Relaxed crystal structures

V5Ga2C3 (R-3m), relaxed in r2SCAN:
{"group": "R-3m", "cell": {"a": 2.919, "c": 45.544}, "sites": [["V", "3a", 0, 0, 0], ["V", "6c", 0, 0, 0.1908], ["V", "6c", 0, 0, 0.2831], ["Ga", "6c", 0, 0, 0.0965], ["C", "3b", 0, 0, 0.5], ["C", "6c", 0, 0, 0.3604]]}

V4C3 (R-3m), relaxed in r2SCAN:
{"group": "R-3m", "cell": {"a": 2.908, "c": 27.858}, "sites": [["V", "6c", 0, 0, 0.1264], ["V", "6c", 0, 0, 0.2892], ["C", "3a", 0, 0, 0], ["C", "6c", 0, 0, 0.4214]]}

V4GaC2 (Cmcm), relaxed in r2SCAN:
{"group": "Cmcm", "cell": {"a": 3.044, "b": 9.905, "c": 10.394}, "sites": [["V", "4a", 0, 0, 0], ["V", "4c", 0, 0.4099, 0.25], ["V", "8f", 0, 0.2565, 0.605], ["Ga", "4c", 0, 0.1077, 0.25], ["C", "8f", 0, 0.3655, 0.0595]]}

V4GaC2 (P63/mmc), relaxed in r2SCAN:
{"group": "P6_3/mmc", "cell": {"a": 2.89, "c": 21.882}, "sites": [["V", "4f", "1/3", "2/3", 0.0511], ["V", "4f", "1/3", "2/3", 0.6542], ["Ga", "2c", "1/3", "2/3", 0.25], ["C", "4e", 0, 0, 0.1025]]}

V2C (P-3m1), relaxed in r2SCAN:
{"group": "P-3m1", "cell": {"a": 2.877, "c": 4.502}, "sites": [["V", "2d", "1/3", "2/3", 0.2543], ["C", "1a", 0, 0, 0]]}

V3WAl2C2 (P3m1), relaxed in r2SCAN:
{"group": "P3m1", "cell": {"a": 2.919, "c": 13.21}, "sites": [["V", "1a", 0, 0, 0], ["V", "1a", 0, 0, 0.324], ["V", "1b", "1/3", "2/3", 0.4918], ["W", "1b", "1/3", "2/3", 0.821], ["Al", "1a", 0, 0, 0.6536], ["Al", "1b", "1/3", "2/3", 0.1616], ["C", "1c", "2/3", "1/3", 0.4078], ["C", "1c", "2/3", "1/3", 0.9174]]}

Hf2Ta2C3 (C2/m), relaxed in r2SCAN:
{"group": "C2/m", "cell": {"a": 10.821, "b": 3.225, "c": 5.486, "beta": 103.78}, "sites": [["Hf", "4i", 0.3798, 0, 0.1377], ["Ta", "4i", 0.138, 0, 0.3568], ["C", "2a", 0, 0, 0], ["C", "4i", 0.2505, 0, 0.7484]]}

V3WAl2C2 (P63/mmc), relaxed in r2SCAN:
{"group": "P6_3/mmc", "cell": {"a": 5.847, "c": 13.182}, "sites": [["W", "4f", "1/3", "2/3", 0.5897], ["V", "12k", 0.1654, 0.3308, 0.0854], ["Al", "2c", "1/3", "2/3", 0.25], ["Al", "6h", 0.8384, 0.6768, 0.25], ["C", "2a", 0, 0, 0], ["C", "6g", 0.5, 0, 0]]}
